Relaxed point defects in Y5Si4 (Pnma)

Each is one defect in a periodic cell, named by the atoms that it adds and removes. Nearby atoms may have rearranged, and its site needn't be the most stable one. Unless it was free, the lattice is the bulk crystal's, which may come from another functional.

One Y vacancy (Si32Y39, net moment 15 μB), relaxed in r2SCAN:
71
Lattice="-7.4683 0 7.6836 0 0 15.3672 0 14.6568 30.7343" pbc="T T T"
Y -0.241 1.422 5.273
Si -6.367 0.469 7.926
Y -1.396 1.771 9.057
Y -5.163 1.857 10.074
Si -2.706 0.634 11.329
Y -2.687 3.664 11.585
Y -0.238 1.565 13.056
Y -0.238 5.763 13.056
Y -3.981 1.435 13.973
Si -1.908 3.664 14.39
Y -6.409 3.664 15.314
Si -6.407 0.6 15.581
Si -3.589 3.664 16.185
Y -1.261 1.86 16.71
Y -1.261 5.469 16.71
Y -5.13 1.783 17.847
Y -5.13 5.546 17.847
Si -7.345 3.664 18.443
Si -2.657 0.626 18.993
Si -2.657 6.703 18.993
Y -2.686 3.664 19.282
Si -5.55 3.664 20.125
Y -0.241 5.906 20.64
Y -4.079 1.535 21.66
Y -4.079 5.793 21.66
Si -1.826 3.664 22.097
Si -1.036 7.955 22.868
Si -6.367 6.86 23.293
Si -3.547 3.664 23.827
Y -1.396 5.557 24.424
Y -3.526 8.734 24.437
Y -5.163 5.471 25.441
Si -1.933 10.993 25.923
Si -7.36 3.664 26.278
Si -2.706 6.695 26.696
Si -4.807 7.896 27.08
Si -0.142 10.993 27.65
Si -5.531 3.664 27.877
Y -2.35 9.1 28.254
Y -3.981 5.894 29.34
Y -6.074 9.115 29.353
Si -3.862 10.993 29.941
Si -1.053 7.922 30.535
Y -1.068 10.993 30.797
Si -6.407 6.728 30.949
Si -5.649 10.993 31.687
Y -3.479 8.766 32.132
Y -3.479 13.219 32.132
Y -7.209 8.776 33.166
Si -1.918 10.993 33.613
Y -4.782 10.993 34.491
Si -4.749 7.94 34.757
Si -4.749 14.046 34.757
Si -0.126 10.993 35.355
Y -2.338 9.103 35.956
Y -2.338 12.882 35.956
Y -6.086 9.126 36.997
Y -6.086 12.859 36.997
Si -3.868 10.993 37.62
Si -1.036 14.031 38.235
Y -1.065 10.993 38.493
Si -5.661 10.993 39.37
Y -3.526 13.251 39.804
Y -7.227 8.766 40.856
Y -7.227 13.219 40.856
Y -4.793 10.993 42.167
Si -4.807 14.089 42.447
Y -2.35 12.885 43.621
Y -6.074 12.87 44.72
Si -1.053 14.063 45.902
Y -7.209 13.209 48.534

One Si vacancy (Si31Y40, net moment 15.2 μB), relaxed in r2SCAN:
71
Lattice="-7.4683 0 7.6836 0 0 15.3672 0 14.6568 30.7343" pbc="T T T"
Y -0.194 1.405 5.191
Y -1.378 1.779 9.043
Y -5.1 1.714 10.012
Si -2.673 0.601 11.319
Y -2.667 3.652 11.578
Y -0.256 1.476 12.921
Y -0.226 5.904 12.917
Y -3.952 1.427 13.946
Si -1.782 3.659 14.387
Y -6.38 3.649 15.26
Si -6.371 0.588 15.564
Si -3.573 3.641 16.152
Y -1.341 1.739 16.699
Y -1.379 5.546 16.732
Y -5.119 1.797 17.84
Y -5.103 5.54 17.811
Si -7.324 3.666 18.42
Si -2.678 0.607 19
Si -2.664 6.734 18.998
Y -2.638 3.662 19.257
Si -5.519 3.678 20.159
Y -0.226 5.882 20.59
Y -3.9 1.503 21.627
Y -3.954 5.895 21.629
Si -1.77 3.666 22.061
Y -6.382 3.744 22.943
Si -1.063 7.923 22.853
Si -6.404 6.746 23.253
Si -3.582 3.666 23.816
Y -1.374 5.531 24.421
Y -3.489 8.794 24.47
Y -5.106 5.539 25.505
Si -1.907 10.981 25.949
Si -7.298 3.622 26.04
Si -2.671 6.724 26.688
Si -4.787 7.929 27.093
Si -5.528 3.626 27.806
Si -0.121 11.055 27.76
Y -2.333 9.118 28.276
Y -3.975 5.867 29.304
Y -6.095 9.103 29.357
Si -3.896 10.961 29.949
Si -1.046 7.953 30.546
Y -1.079 11.03 30.828
Si -6.41 6.709 30.92
Si -5.671 10.982 31.714
Y -3.559 13.203 32.146
Y -3.497 8.776 32.155
Y -7.226 8.77 33.184
Si -1.958 10.994 33.637
Y -4.825 11.026 34.548
Si -4.804 7.929 34.789
Si -4.819 14.088 34.843
Si -0.161 10.982 35.377
Y -2.377 9.123 35.974
Y -2.366 12.885 35.985
Y -6.079 9.147 37.061
Y -6.092 13.048 37.232
Si -3.889 11.024 37.654
Si -1.012 14.045 38.228
Y -1.061 10.98 38.5
Si -5.675 11.021 39.406
Y -3.399 13.16 39.88
Y -7.238 8.781 40.864
Y -7.289 13.19 40.917
Y -4.804 10.978 42.203
Si -4.815 14.064 42.448
Y -2.378 12.863 43.643
Y -6.089 12.847 44.715
Si -1.2 14.022 45.921
Y -7.222 13.224 48.553
